Relaxed surfaces of Nb21S8 (I4/m)

Miller indices refer to the conventional cell with roughly a = 16.9 Å, c = 3.4 Å. A slab's termination, or an adsorbate's site, needn't be the most stable one. Unless it was free, the lattice is the bulk crystal's, which may come from another functional.

A (110) slab (42 Nb and 16 S atoms), relaxed in RPBE:
58
Lattice="3.3885 0 0 0 23.9791 0 0 0 26.7695" pbc="T T F"
Nb 0 0.195 7.522
Nb 1.694 16.402 7.946
Nb 0 4.241 8.004
S 1.694 9.738 8.117
S 0 21.827 8.181
Nb 0 14.469 8.499
Nb 1.694 2.172 8.667
S 0 6.917 9.113
S 1.694 19.068 9.205
Nb 0 10.854 9.506
S 1.694 12.777 9.568
Nb 1.694 22.971 9.675
Nb 1.694 5.184 9.877
Nb 0 17.294 9.851
S 0 0.835 9.968
Nb 1.694 8.492 10.337
Nb 0 20.585 10.469
Nb 1.694 15.069 10.829
Nb 0 3.058 11.065
Nb 0 6.402 11.791
Nb 1.694 18.446 11.825
Nb 1.694 11.825 11.898
Nb 0 23.879 12.224
S 0 13.768 12.341
Nb 0 9.582 12.477
S 1.694 1.807 12.573
Nb 1.694 21.6 12.657
Nb 0 16.406 12.961
Nb 1.694 4.439 13.066
Nb 1.694 7.55 13.703
Nb 0 19.562 13.809
Nb 1.694 14.369 14.112
S 1.694 10.182 14.196
Nb 0 2.408 14.293
S 0 22.2 14.429
Nb 0 12.09 14.545
Nb 1.694 0.165 14.871
Nb 1.694 17.523 14.944
Nb 0 5.588 14.979
Nb 0 8.931 15.704
Nb 1.694 20.9 15.941
Nb 0 15.384 16.3
Nb 1.694 3.498 16.432
S 0 11.154 16.802
Nb 1.694 6.806 16.893
Nb 0 18.674 16.918
Nb 1.694 12.998 17.094
S 1.694 23.191 17.202
Nb 0 1.136 17.264
S 1.694 16.901 17.565
S 0 5.073 17.656
Nb 1.694 9.818 18.103
Nb 0 21.5 18.27
S 0 14.141 18.589
S 1.694 2.251 18.652
Nb 0 7.749 18.766
Nb 1.694 19.567 18.824
Nb 0 11.795 19.248

A (110) slab with H added as an adsorbate (1 H, 84 Nb and 32 S atoms), relaxed in RPBE with the first 82 atoms held:
117
Lattice="6.777 0 0 0 23.9791 0 0 0 26.7695" pbc="T T F"
Nb 0 0.195 6.272
Nb 3.388 0.195 6.272
Nb 1.694 16.402 6.696
Nb 5.083 16.402 6.696
Nb 0 4.241 6.754
Nb 3.388 4.241 6.754
S 1.694 9.738 6.867
S 5.083 9.738 6.867
S 0 21.827 6.931
S 3.388 21.827 6.931
Nb 0 14.469 7.249
Nb 3.388 14.469 7.249
Nb 1.694 2.172 7.417
Nb 5.083 2.172 7.417
S 0 6.917 7.863
S 3.388 6.917 7.863
S 1.694 19.068 7.955
S 5.083 19.068 7.955
Nb 0 10.854 8.256
Nb 3.388 10.854 8.256
S 1.694 12.777 8.318
S 5.083 12.777 8.318
Nb 1.694 22.971 8.425
Nb 5.083 22.971 8.425
Nb 1.694 5.184 8.627
Nb 5.083 5.184 8.627
Nb 0 17.294 8.601
Nb 3.388 17.294 8.601
S 0 0.835 8.718
S 3.388 0.835 8.718
Nb 1.694 8.492 9.087
Nb 5.083 8.492 9.087
Nb 0 20.585 9.219
Nb 3.388 20.585 9.219
Nb 1.694 15.069 9.579
Nb 5.083 15.069 9.579
Nb 0 3.058 9.815
Nb 3.388 3.058 9.815
Nb 0 6.402 10.541
Nb 3.388 6.402 10.541
Nb 1.694 11.825 10.648
Nb 5.083 11.825 10.648
Nb 1.694 18.446 10.575
Nb 5.083 18.446 10.575
Nb 0 23.879 10.974
Nb 3.388 23.879 10.974
S 0 13.768 11.091
S 3.388 13.768 11.091
Nb 0 9.582 11.227
Nb 3.388 9.582 11.227
S 1.694 1.807 11.323
S 5.083 1.807 11.323
Nb 1.694 21.6 11.407
Nb 5.083 21.6 11.407
Nb 0 16.406 11.711
Nb 3.388 16.406 11.711
Nb 1.694 4.439 11.816
Nb 5.083 4.439 11.816
Nb 1.694 7.55 12.453
Nb 5.083 7.55 12.453
Nb 0 19.562 12.559
Nb 3.388 19.562 12.559
S 1.694 10.182 12.946
S 5.083 10.182 12.946
Nb 1.694 14.369 12.862
Nb 5.083 14.369 12.862
Nb 0 2.408 13.043
Nb 3.388 2.408 13.043
S 0 22.2 13.179
S 3.388 22.2 13.179
Nb 0 12.09 13.295
Nb 3.388 12.09 13.295
Nb 1.694 0.165 13.621
Nb 5.083 0.165 13.621
Nb 0 5.588 13.729
Nb 3.388 5.588 13.729
Nb 1.694 17.523 13.694
Nb 5.083 17.523 13.694
Nb 0 8.931 14.454
Nb 3.388 8.931 14.454
Nb 1.694 20.9 14.691
Nb 5.083 20.9 14.691
Nb 3.391 15.391 15.048
Nb 6.774 15.391 15.048
Nb 1.694 3.486 15.183
Nb 5.083 3.487 15.182
Nb 1.694 6.778 15.641
Nb 5.083 6.801 15.638
S 3.413 11.167 15.587
S 6.752 11.167 15.587
Nb 0 18.679 15.669
Nb 3.389 18.679 15.669
Nb 1.694 13.031 15.81
Nb 5.083 13.021 15.839
S 1.694 23.183 15.949
S 5.083 23.184 15.948
Nb 0 1.127 16.013
Nb 3.388 1.127 16.013
S 1.694 16.91 16.314
S 5.083 16.905 16.32
S 3.395 5.061 16.409
S 6.77 5.061 16.409
Nb 1.694 9.708 16.75
Nb 5.083 9.794 16.889
Nb 0 21.5 17.027
Nb 3.388 21.5 17.027
S 3.402 14.122 17.337
S 6.763 14.122 17.337
S 1.694 2.24 17.401
S 5.083 2.239 17.401
Nb 3.412 7.741 17.517
Nb 6.753 7.741 17.517
Nb 1.694 19.562 17.577
Nb 5.083 19.563 17.578
Nb 0.395 11.793 18.081
Nb 2.994 11.793 18.081
H 1.694 11.761 19.572

A (110) slab with H added as an adsorbate (1 H, 84 Nb and 32 S atoms), relaxed in RPBE with the first 82 atoms held:
117
Lattice="6.777 0 0 0 23.9791 0 0 0 26.7695" pbc="T T F"
Nb 0 0.195 6.272
Nb 3.388 0.195 6.272
Nb 1.694 16.402 6.696
Nb 5.083 16.402 6.696
Nb 0 4.241 6.754
Nb 3.388 4.241 6.754
S 1.694 9.738 6.867
S 5.083 9.738 6.867
S 0 21.827 6.931
S 3.388 21.827 6.931
Nb 0 14.469 7.249
Nb 3.388 14.469 7.249
Nb 1.694 2.172 7.417
Nb 5.083 2.172 7.417
S 0 6.917 7.863
S 3.388 6.917 7.863
S 1.694 19.068 7.955
S 5.083 19.068 7.955
Nb 0 10.854 8.256
Nb 3.388 10.854 8.256
S 1.694 12.777 8.318
S 5.083 12.777 8.318
Nb 1.694 22.971 8.425
Nb 5.083 22.971 8.425
Nb 1.694 5.184 8.627
Nb 5.083 5.184 8.627
Nb 0 17.294 8.601
Nb 3.388 17.294 8.601
S 0 0.835 8.718
S 3.388 0.835 8.718
Nb 1.694 8.492 9.087
Nb 5.083 8.492 9.087
Nb 0 20.585 9.219
Nb 3.388 20.585 9.219
Nb 1.694 15.069 9.579
Nb 5.083 15.069 9.579
Nb 0 3.058 9.815
Nb 3.388 3.058 9.815
Nb 0 6.402 10.541
Nb 3.388 6.402 10.541
Nb 1.694 11.825 10.648
Nb 5.083 11.825 10.648
Nb 1.694 18.446 10.575
Nb 5.083 18.446 10.575
Nb 0 23.879 10.974
Nb 3.388 23.879 10.974
S 0 13.768 11.091
S 3.388 13.768 11.091
Nb 0 9.582 11.227
Nb 3.388 9.582 11.227
S 1.694 1.807 11.323
S 5.083 1.807 11.323
Nb 1.694 21.6 11.407
Nb 5.083 21.6 11.407
Nb 0 16.406 11.711
Nb 3.388 16.406 11.711
Nb 1.694 4.439 11.816
Nb 5.083 4.439 11.816
Nb 1.694 7.55 12.453
Nb 5.083 7.55 12.453
Nb 0 19.562 12.559
Nb 3.388 19.562 12.559
S 1.694 10.182 12.946
S 5.083 10.182 12.946
Nb 1.694 14.369 12.862
Nb 5.083 14.369 12.862
Nb 0 2.408 13.043
Nb 3.388 2.408 13.043
S 0 22.2 13.179
S 3.388 22.2 13.179
Nb 0 12.09 13.295
Nb 3.388 12.09 13.295
Nb 1.694 0.165 13.621
Nb 5.083 0.165 13.621
Nb 0 5.588 13.729
Nb 3.388 5.588 13.729
Nb 1.694 17.523 13.694
Nb 5.083 17.523 13.694
Nb 0 8.931 14.454
Nb 3.388 8.931 14.454
Nb 1.694 20.9 14.691
Nb 5.083 20.9 14.691
Nb 0.007 15.403 15.058
Nb 3.381 15.403 15.058
Nb 1.694 3.493 15.185
Nb 5.083 3.488 15.185
Nb 1.694 6.806 15.641
Nb 5.083 6.79 15.645
S 0.027 11.161 15.564
S 3.362 11.161 15.564
Nb 3.405 18.682 15.652
Nb 6.76 18.682 15.652
Nb 1.694 13.02 15.85
Nb 5.083 13.03 15.829
S 1.694 23.184 15.931
Nb 0.001 1.117 16.01
Nb 3.387 1.117 16.01
S 5.083 23.168 15.957
S 5.083 16.902 16.305
S 0.005 5.065 16.407
S 3.384 5.065 16.407
S 1.694 16.967 16.378
Nb 5.083 9.754 16.781
Nb 1.694 9.822 16.895
Nb 3.425 21.492 17.081
Nb 6.741 21.492 17.081
S 1.694 2.236 17.398
S 5.083 2.235 17.397
S 0.006 14.145 17.352
S 3.383 14.145 17.352
Nb 0.016 7.754 17.519
Nb 3.372 7.754 17.519
Nb 1.694 19.479 17.573
Nb 5.083 19.586 17.598
Nb 3.654 11.798 18.002
Nb 6.512 11.798 18.002
H 1.694 21.299 18.236

A (110) slab with H added as an adsorbate (1 H, 84 Nb and 32 S atoms), relaxed in RPBE with the first 82 atoms held:
117
Lattice="6.777 0 0 0 23.9791 0 0 0 26.7695" pbc="T T F"
Nb 0 0.195 6.272
Nb 3.388 0.195 6.272
Nb 1.694 16.402 6.696
Nb 5.083 16.402 6.696
Nb 0 4.241 6.754
Nb 3.388 4.241 6.754
S 1.694 9.738 6.867
S 5.083 9.738 6.867
S 0 21.827 6.931
S 3.388 21.827 6.931
Nb 0 14.469 7.249
Nb 3.388 14.469 7.249
Nb 1.694 2.172 7.417
Nb 5.083 2.172 7.417
S 0 6.917 7.863
S 3.388 6.917 7.863
S 1.694 19.068 7.955
S 5.083 19.068 7.955
Nb 0 10.854 8.256
Nb 3.388 10.854 8.256
S 1.694 12.777 8.318
S 5.083 12.777 8.318
Nb 1.694 22.971 8.425
Nb 5.083 22.971 8.425
Nb 1.694 5.184 8.627
Nb 5.083 5.184 8.627
Nb 0 17.294 8.601
Nb 3.388 17.294 8.601
S 0 0.835 8.718
S 3.388 0.835 8.718
Nb 1.694 8.492 9.087
Nb 5.083 8.492 9.087
Nb 0 20.585 9.219
Nb 3.388 20.585 9.219
Nb 1.694 15.069 9.579
Nb 5.083 15.069 9.579
Nb 0 3.058 9.815
Nb 3.388 3.058 9.815
Nb 0 6.402 10.541
Nb 3.388 6.402 10.541
Nb 1.694 11.825 10.648
Nb 5.083 11.825 10.648
Nb 1.694 18.446 10.575
Nb 5.083 18.446 10.575
Nb 0 23.879 10.974
Nb 3.388 23.879 10.974
S 0 13.768 11.091
S 3.388 13.768 11.091
Nb 0 9.582 11.227
Nb 3.388 9.582 11.227
S 1.694 1.807 11.323
S 5.083 1.807 11.323
Nb 1.694 21.6 11.407
Nb 5.083 21.6 11.407
Nb 0 16.406 11.711
Nb 3.388 16.406 11.711
Nb 1.694 4.439 11.816
Nb 5.083 4.439 11.816
Nb 1.694 7.55 12.453
Nb 5.083 7.55 12.453
Nb 0 19.562 12.559
Nb 3.388 19.562 12.559
S 1.694 10.182 12.946
S 5.083 10.182 12.946
Nb 1.694 14.369 12.862
Nb 5.083 14.369 12.862
Nb 0 2.408 13.043
Nb 3.388 2.408 13.043
S 0 22.2 13.179
S 3.388 22.2 13.179
Nb 0 12.09 13.295
Nb 3.388 12.09 13.295
Nb 1.694 0.165 13.621
Nb 5.083 0.165 13.621
Nb 0 5.588 13.729
Nb 3.388 5.588 13.729
Nb 1.694 17.523 13.694
Nb 5.083 17.523 13.694
Nb 0 8.931 14.454
Nb 3.388 8.931 14.454
Nb 1.694 20.9 14.691
Nb 5.083 20.9 14.691
Nb 0.006 15.395 15.044
Nb 3.383 15.395 15.044
Nb 1.694 3.5 15.185
Nb 5.083 3.497 15.183
Nb 1.694 6.814 15.639
Nb 5.083 6.796 15.639
S 0.029 11.155 15.562
S 3.359 11.155 15.562
Nb 0 18.681 15.669
Nb 3.388 18.681 15.669
Nb 1.694 13.013 15.831
Nb 5.083 13.008 15.835
S 1.694 23.189 15.949
Nb 3.39 1.133 16.013
Nb 6.775 1.133 16.013
S 5.083 23.189 15.95
S 1.694 16.909 16.317
S 5.083 16.912 16.315
S 0.005 5.071 16.407
S 3.384 5.071 16.407
Nb 5.083 9.781 16.803
Nb 1.694 9.826 16.952
Nb -0.001 21.503 17.024
Nb 3.389 21.503 17.024
S 0.002 14.15 17.332
S 3.386 14.15 17.332
S 1.694 2.247 17.4
S 5.083 2.248 17.402
Nb 3.391 7.73 17.516
Nb 6.774 7.73 17.516
Nb 1.694 19.568 17.576
Nb 5.083 19.567 17.576
Nb 3.593 11.811 18.006
Nb 6.572 11.811 18.006
H 1.694 11.002 18.586

A (110) slab with H added as an adsorbate (1 H, 84 Nb and 32 S atoms), relaxed in RPBE with the first 82 atoms held:
117
Lattice="6.777 0 0 0 23.9791 0 0 0 26.7695" pbc="T T F"
Nb 0 0.195 6.272
Nb 3.388 0.195 6.272
Nb 1.694 16.402 6.696
Nb 5.083 16.402 6.696
Nb 0 4.241 6.754
Nb 3.388 4.241 6.754
S 1.694 9.738 6.867
S 5.083 9.738 6.867
S 0 21.827 6.931
S 3.388 21.827 6.931
Nb 0 14.469 7.249
Nb 3.388 14.469 7.249
Nb 1.694 2.172 7.417
Nb 5.083 2.172 7.417
S 0 6.917 7.863
S 3.388 6.917 7.863
S 1.694 19.068 7.955
S 5.083 19.068 7.955
Nb 0 10.854 8.256
Nb 3.388 10.854 8.256
S 1.694 12.777 8.318
S 5.083 12.777 8.318
Nb 1.694 22.971 8.425
Nb 5.083 22.971 8.425
Nb 1.694 5.184 8.627
Nb 5.083 5.184 8.627
Nb 0 17.294 8.601
Nb 3.388 17.294 8.601
S 0 0.835 8.718
S 3.388 0.835 8.718
Nb 1.694 8.492 9.087
Nb 5.083 8.492 9.087
Nb 0 20.585 9.219
Nb 3.388 20.585 9.219
Nb 1.694 15.069 9.579
Nb 5.083 15.069 9.579
Nb 0 3.058 9.815
Nb 3.388 3.058 9.815
Nb 0 6.402 10.541
Nb 3.388 6.402 10.541
Nb 1.694 11.825 10.648
Nb 5.083 11.825 10.648
Nb 1.694 18.446 10.575
Nb 5.083 18.446 10.575
Nb 0 23.879 10.974
Nb 3.388 23.879 10.974
S 0 13.768 11.091
S 3.388 13.768 11.091
Nb 0 9.582 11.227
Nb 3.388 9.582 11.227
S 1.694 1.807 11.323
S 5.083 1.807 11.323
Nb 1.694 21.6 11.407
Nb 5.083 21.6 11.407
Nb 0 16.406 11.711
Nb 3.388 16.406 11.711
Nb 1.694 4.439 11.816
Nb 5.083 4.439 11.816
Nb 1.694 7.55 12.453
Nb 5.083 7.55 12.453
Nb 0 19.562 12.559
Nb 3.388 19.562 12.559
S 1.694 10.182 12.946
S 5.083 10.182 12.946
Nb 1.694 14.369 12.862
Nb 5.083 14.369 12.862
Nb 0 2.408 13.043
Nb 3.388 2.408 13.043
S 0 22.2 13.179
S 3.388 22.2 13.179
Nb 0 12.09 13.295
Nb 3.388 12.09 13.295
Nb 1.694 0.165 13.621
Nb 5.083 0.165 13.621
Nb 0 5.588 13.729
Nb 3.388 5.588 13.729
Nb 1.694 17.523 13.694
Nb 5.083 17.523 13.694
Nb 0 8.931 14.454
Nb 3.388 8.931 14.454
Nb 1.694 20.9 14.691
Nb 5.083 20.9 14.691
Nb 0 15.382 15.053
Nb 3.388 15.379 15.05
Nb 1.694 3.5 15.183
Nb 5.083 3.5 15.183
S 3.388 11.148 15.55
Nb 1.698 6.811 15.648
Nb 5.079 6.811 15.648
S 0 11.168 15.557
Nb 0 18.675 15.67
Nb 3.388 18.675 15.671
Nb 1.717 12.998 15.846
Nb 5.06 12.998 15.846
Nb 0 1.134 16.013
Nb 3.388 1.138 16.012
S 1.695 23.19 15.95
S 5.082 23.19 15.95
S 1.693 16.902 16.315
S 5.084 16.902 16.315
S 0 5.081 16.41
S 3.388 5.07 16.402
Nb 1.693 9.825 16.861
Nb 5.084 9.825 16.861
Nb 0 21.501 17.02
Nb 3.388 21.502 17.02
S 0 14.107 17.325
S 3.388 14.151 17.347
S 1.694 2.249 17.399
S 5.083 2.249 17.399
Nb 0 7.742 17.52
Nb 3.388 7.782 17.527
Nb 1.694 19.566 17.576
Nb 5.083 19.566 17.576
Nb 3.388 11.777 17.989
Nb 0 11.802 18.143
H 0 12.026 19.951

A (110) slab with OH added as an adsorbate (1 H, 84 Nb, 1 O and 32 S atoms), relaxed in RPBE with the first 82 atoms held:
118
Lattice="6.777 0 0 0 23.9791 0 0 0 26.7695" pbc="T T F"
Nb 0 0.195 6.272
Nb 3.388 0.195 6.272
Nb 1.694 16.402 6.696
Nb 5.083 16.402 6.696
Nb 0 4.241 6.754
Nb 3.388 4.241 6.754
S 1.694 9.738 6.867
S 5.083 9.738 6.867
S 0 21.827 6.931
S 3.388 21.827 6.931
Nb 0 14.469 7.249
Nb 3.388 14.469 7.249
Nb 1.694 2.172 7.417
Nb 5.083 2.172 7.417
S 0 6.917 7.863
S 3.388 6.917 7.863
S 1.694 19.068 7.955
S 5.083 19.068 7.955
Nb 0 10.854 8.256
Nb 3.388 10.854 8.256
S 1.694 12.777 8.318
S 5.083 12.777 8.318
Nb 1.694 22.971 8.425
Nb 5.083 22.971 8.425
Nb 1.694 5.184 8.627
Nb 5.083 5.184 8.627
Nb 0 17.294 8.601
Nb 3.388 17.294 8.601
S 0 0.835 8.718
S 3.388 0.835 8.718
Nb 1.694 8.492 9.087
Nb 5.083 8.492 9.087
Nb 0 20.585 9.219
Nb 3.388 20.585 9.219
Nb 1.694 15.069 9.579
Nb 5.083 15.069 9.579
Nb 0 3.058 9.815
Nb 3.388 3.058 9.815
Nb 0 6.402 10.541
Nb 3.388 6.402 10.541
Nb 1.694 11.825 10.648
Nb 5.083 11.825 10.648
Nb 1.694 18.446 10.575
Nb 5.083 18.446 10.575
Nb 0 23.879 10.974
Nb 3.388 23.879 10.974
S 0 13.768 11.091
S 3.388 13.768 11.091
Nb 0 9.582 11.227
Nb 3.388 9.582 11.227
S 1.694 1.807 11.323
S 5.083 1.807 11.323
Nb 1.694 21.6 11.407
Nb 5.083 21.6 11.407
Nb 0 16.406 11.711
Nb 3.388 16.406 11.711
Nb 1.694 4.439 11.816
Nb 5.083 4.439 11.816
Nb 1.694 7.55 12.453
Nb 5.083 7.55 12.453
Nb 0 19.562 12.559
Nb 3.388 19.562 12.559
S 1.694 10.182 12.946
S 5.083 10.182 12.946
Nb 1.694 14.369 12.862
Nb 5.083 14.369 12.862
Nb 0 2.408 13.043
Nb 3.388 2.408 13.043
S 0 22.2 13.179
S 3.388 22.2 13.179
Nb 0 12.09 13.295
Nb 3.388 12.09 13.295
Nb 1.694 0.165 13.621
Nb 5.083 0.165 13.621
Nb 0 5.588 13.729
Nb 3.388 5.588 13.729
Nb 1.694 17.523 13.694
Nb 5.083 17.523 13.694
Nb 0 8.931 14.454
Nb 3.388 8.931 14.454
Nb 1.694 20.9 14.691
Nb 5.083 20.9 14.691
Nb 3.392 15.395 15.041
Nb 6.774 15.395 15.041
Nb 1.694 3.494 15.183
Nb 5.083 3.493 15.186
Nb 1.694 6.791 15.64
Nb 5.083 6.801 15.637
S 3.426 11.158 15.565
S 6.74 11.158 15.565
Nb 0.001 18.681 15.669
Nb 3.388 18.681 15.669
Nb 1.694 13.007 15.861
Nb 5.083 13.001 15.881
S 1.694 23.186 15.949
S 5.083 23.188 15.95
Nb 0 1.132 16.012
Nb 3.388 1.132 16.012
S 1.694 16.905 16.306
S 5.083 16.908 16.314
S 3.395 5.066 16.41
S 6.771 5.066 16.41
Nb 1.694 9.781 16.772
Nb 5.083 9.793 16.905
Nb 0 21.502 17.027
Nb 3.389 21.502 17.027
S 3.4 14.165 17.343
S 6.766 14.165 17.343
S 1.694 2.244 17.402
S 5.083 2.242 17.403
Nb 3.397 7.737 17.51
Nb 6.768 7.737 17.51
Nb 1.694 19.569 17.578
Nb 5.083 19.567 17.578
Nb 0.215 11.81 18.025
Nb 3.174 11.81 18.025
O 1.694 12.205 19.559
H 1.694 13.111 19.917

A (110) slab with OH added as an adsorbate (1 H, 84 Nb, 1 O and 32 S atoms), relaxed in RPBE with the first 82 atoms held:
118
Lattice="6.777 0 0 0 23.9791 0 0 0 26.7695" pbc="T T F"
Nb 0 0.195 6.272
Nb 3.388 0.195 6.272
Nb 1.694 16.402 6.696
Nb 5.083 16.402 6.696
Nb 0 4.241 6.754
Nb 3.388 4.241 6.754
S 1.694 9.738 6.867
S 5.083 9.738 6.867
S 0 21.827 6.931
S 3.388 21.827 6.931
Nb 0 14.469 7.249
Nb 3.388 14.469 7.249
Nb 1.694 2.172 7.417
Nb 5.083 2.172 7.417
S 0 6.917 7.863
S 3.388 6.917 7.863
S 1.694 19.068 7.955
S 5.083 19.068 7.955
Nb 0 10.854 8.256
Nb 3.388 10.854 8.256
S 1.694 12.777 8.318
S 5.083 12.777 8.318
Nb 1.694 22.971 8.425
Nb 5.083 22.971 8.425
Nb 1.694 5.184 8.627
Nb 5.083 5.184 8.627
Nb 0 17.294 8.601
Nb 3.388 17.294 8.601
S 0 0.835 8.718
S 3.388 0.835 8.718
Nb 1.694 8.492 9.087
Nb 5.083 8.492 9.087
Nb 0 20.585 9.219
Nb 3.388 20.585 9.219
Nb 1.694 15.069 9.579
Nb 5.083 15.069 9.579
Nb 0 3.058 9.815
Nb 3.388 3.058 9.815
Nb 0 6.402 10.541
Nb 3.388 6.402 10.541
Nb 1.694 11.825 10.648
Nb 5.083 11.825 10.648
Nb 1.694 18.446 10.575
Nb 5.083 18.446 10.575
Nb 0 23.879 10.974
Nb 3.388 23.879 10.974
S 0 13.768 11.091
S 3.388 13.768 11.091
Nb 0 9.582 11.227
Nb 3.388 9.582 11.227
S 1.694 1.807 11.323
S 5.083 1.807 11.323
Nb 1.694 21.6 11.407
Nb 5.083 21.6 11.407
Nb 0 16.406 11.711
Nb 3.388 16.406 11.711
Nb 1.694 4.439 11.816
Nb 5.083 4.439 11.816
Nb 1.694 7.55 12.453
Nb 5.083 7.55 12.453
Nb 0 19.562 12.559
Nb 3.388 19.562 12.559
S 1.694 10.182 12.946
S 5.083 10.182 12.946
Nb 1.694 14.369 12.862
Nb 5.083 14.369 12.862
Nb 0 2.408 13.043
Nb 3.388 2.408 13.043
S 0 22.2 13.179
S 3.388 22.2 13.179
Nb 0 12.09 13.295
Nb 3.388 12.09 13.295
Nb 1.694 0.165 13.621
Nb 5.083 0.165 13.621
Nb 0 5.588 13.729
Nb 3.388 5.588 13.729
Nb 1.694 17.523 13.694
Nb 5.083 17.523 13.694
Nb 0 8.931 14.454
Nb 3.388 8.931 14.454
Nb 1.694 20.9 14.691
Nb 5.083 20.9 14.691
Nb 0 15.387 15.043
Nb 3.389 15.378 15.051
Nb 1.695 3.498 15.184
Nb 5.082 3.498 15.184
S 3.389 11.137 15.536
Nb 1.7 6.809 15.645
Nb 5.078 6.809 15.645
S 0 11.18 15.572
Nb 0 18.676 15.668
Nb 3.388 18.676 15.671
Nb 1.744 12.996 15.858
Nb 5.034 12.996 15.857
Nb 3.389 1.135 16.012
Nb 6.776 1.133 16.013
S 1.695 23.189 15.95
S 5.082 23.188 15.95
S 1.691 16.902 16.312
S 5.086 16.902 16.312
S 0 5.083 16.413
S 3.389 5.067 16.403
Nb 1.696 9.816 16.853
Nb 5.081 9.815 16.853
Nb 0 21.5 17.023
Nb 3.388 21.5 17.024
S 0 14.086 17.319
S 1.694 2.247 17.401
S 5.083 2.248 17.402
S 3.389 14.182 17.361
Nb 0 7.722 17.511
Nb 3.389 7.793 17.528
Nb 1.693 19.564 17.576
Nb 5.084 19.564 17.576
Nb 3.39 11.795 17.955
Nb 0.003 11.789 18.192
O 0.015 11.914 20.121
H 0.021 11.134 20.7

A (110) slab (84 Nb and 32 S atoms), relaxed in RPBE with the first 82 atoms held:
116
Lattice="6.777 0 0 0 23.9791 0 0 0 26.7695" pbc="T T F"
Nb 0 0.195 6.272
Nb 3.388 0.195 6.272
Nb 1.694 16.402 6.696
Nb 5.083 16.402 6.696
Nb 0 4.241 6.754
Nb 3.388 4.241 6.754
S 1.694 9.738 6.867
S 5.083 9.738 6.867
S 0 21.827 6.931
S 3.388 21.827 6.931
Nb 0 14.469 7.249
Nb 3.388 14.469 7.249
Nb 1.694 2.172 7.417
Nb 5.083 2.172 7.417
S 0 6.917 7.863
S 3.388 6.917 7.863
S 1.694 19.068 7.955
S 5.083 19.068 7.955
Nb 0 10.854 8.256
Nb 3.388 10.854 8.256
S 1.694 12.777 8.318
S 5.083 12.777 8.318
Nb 1.694 22.971 8.425
Nb 5.083 22.971 8.425
Nb 1.694 5.184 8.627
Nb 5.083 5.184 8.627
Nb 0 17.294 8.601
Nb 3.388 17.294 8.601
S 0 0.835 8.718
S 3.388 0.835 8.718
Nb 1.694 8.492 9.087
Nb 5.083 8.492 9.087
Nb 0 20.585 9.219
Nb 3.388 20.585 9.219
Nb 1.694 15.069 9.579
Nb 5.083 15.069 9.579
Nb 0 3.058 9.815
Nb 3.388 3.058 9.815
Nb 0 6.402 10.541
Nb 3.388 6.402 10.541
Nb 1.694 11.825 10.648
Nb 5.083 11.825 10.648
Nb 1.694 18.446 10.575
Nb 5.083 18.446 10.575
Nb 0 23.879 10.974
Nb 3.388 23.879 10.974
S 0 13.768 11.091
S 3.388 13.768 11.091
Nb 0 9.582 11.227
Nb 3.388 9.582 11.227
S 1.694 1.807 11.323
S 5.083 1.807 11.323
Nb 1.694 21.6 11.407
Nb 5.083 21.6 11.407
Nb 0 16.406 11.711
Nb 3.388 16.406 11.711
Nb 1.694 4.439 11.816
Nb 5.083 4.439 11.816
Nb 1.694 7.55 12.453
Nb 5.083 7.55 12.453
Nb 0 19.562 12.559
Nb 3.388 19.562 12.559
S 1.694 10.182 12.946
S 5.083 10.182 12.946
Nb 1.694 14.369 12.862
Nb 5.083 14.369 12.862
Nb 0 2.408 13.043
Nb 3.388 2.408 13.043
S 0 22.2 13.179
S 3.388 22.2 13.179
Nb 0 12.09 13.295
Nb 3.388 12.09 13.295
Nb 1.694 0.165 13.621
Nb 5.083 0.165 13.621
Nb 0 5.588 13.729
Nb 3.388 5.588 13.729
Nb 1.694 17.523 13.694
Nb 5.083 17.523 13.694
Nb 0 8.931 14.454
Nb 3.388 8.931 14.454
Nb 1.694 20.9 14.691
Nb 5.083 20.9 14.691
Nb 3.391 15.39 15.05
Nb 6.774 15.39 15.05
Nb 1.694 3.492 15.183
Nb 5.083 3.493 15.184
Nb 1.694 6.79 15.644
Nb 5.083 6.805 15.641
S 3.416 11.158 15.566
S 6.75 11.158 15.566
Nb 3.389 18.679 15.669
Nb 6.776 18.679 15.669
Nb 1.694 13.022 15.831
Nb 5.083 13.013 15.849
S 1.694 23.186 15.95
S 5.083 23.187 15.949
Nb 0.001 1.13 16.014
Nb 3.388 1.13 16.014
S 1.694 16.909 16.314
S 5.083 16.906 16.321
S 3.394 5.066 16.407
S 6.772 5.066 16.407
Nb 1.694 9.748 16.784
Nb 5.083 9.818 16.896
Nb 0 21.502 17.024
Nb 3.388 21.502 17.024
S 1.694 2.245 17.403
S 5.083 2.243 17.402
S 3.393 14.137 17.354
S 6.773 14.137 17.354
Nb 3.406 7.751 17.517
Nb 6.76 7.751 17.517
Nb 1.694 19.562 17.575
Nb 5.083 19.563 17.576
Nb 0.268 11.793 18.005
Nb 3.121 11.793 18.005
